Computed properties of Ni3Ag5 (Cmmm)

The starting structure is a guess, made by putting other elements into a known structure and scaling its cell.

How was it computed?
VASP relaxed the cell in PBEsol, with PBE PAW potentials (Ni, Ag), a 450 eV cutoff, Gaussian smearing of 0.1 eV. That geometry also served for r2SCAN (VASP) and MS-PBEl (VASP).

Computing times, on virtual CPUs of a shared Intel Xeon server
Method | k-points | One run
PBEsol (VASP) | 7×7×10 | 3.2 min on 4 CPUs
r2SCAN (VASP) | 7×7×10 | 4.4 min on 12 CPUs
MS-PBEl (VASP) | 7×7×10 | 6.7 min on 12 CPUs
One run is the wall time to compute the 8-atom cell from scratch, at fixed geometry with those k-points, plus any analysis of its bands, orbitals and charges, which differs between methods.

MS-PBEl is a meta-GGA “made simple”, meant for molecules on metals. The density of states is a broadened average over interpolated bands, and can be 20% or more from the value at the Fermi level itself. The spins were started parallel.

Where are the atoms?
The crystal is orthorhombic (Cmmm). Its primitive cell in fractional coordinates:
a, b, c = 5.484, 5.484, 3.794 Å; α, β, γ = 90°, 90°, 90.62°
Ni 0 0 0
Ni 0.7614 0.2386 0.5
Ni 0.2386 0.7614 0.5
Ag 0.5 0.5 0
Ag 0 0.5 0
Ag 0.5 0 0
Ag 0.2411 0.2411 0.5
Ag 0.7589 0.7589 0.5

What does the calculation predict?
Formation energy (eV/atom): PBEsol gives 0.232
Spin moment per atom (μB): PBEsol gives 0.08, r2SCAN gives 0.12, MS-PBEl gives 0.14
Volume per atom (Å³): PBEsol gives 14.26
Density of states within 0.4 eV of E_F (states/eV per atom): PBEsol gives 1.23, r2SCAN gives 0.94, MS-PBEl gives 0.88

It has no band gap in PBEsol, and the states at the Fermi level are mainly Ni d. With 9×9×13 k-points in place of 7×7×10, PBEsol gives a spin moment per atom of 0.05 μB.

What is known of its stability?
In PBEsol it is unstable against its elements.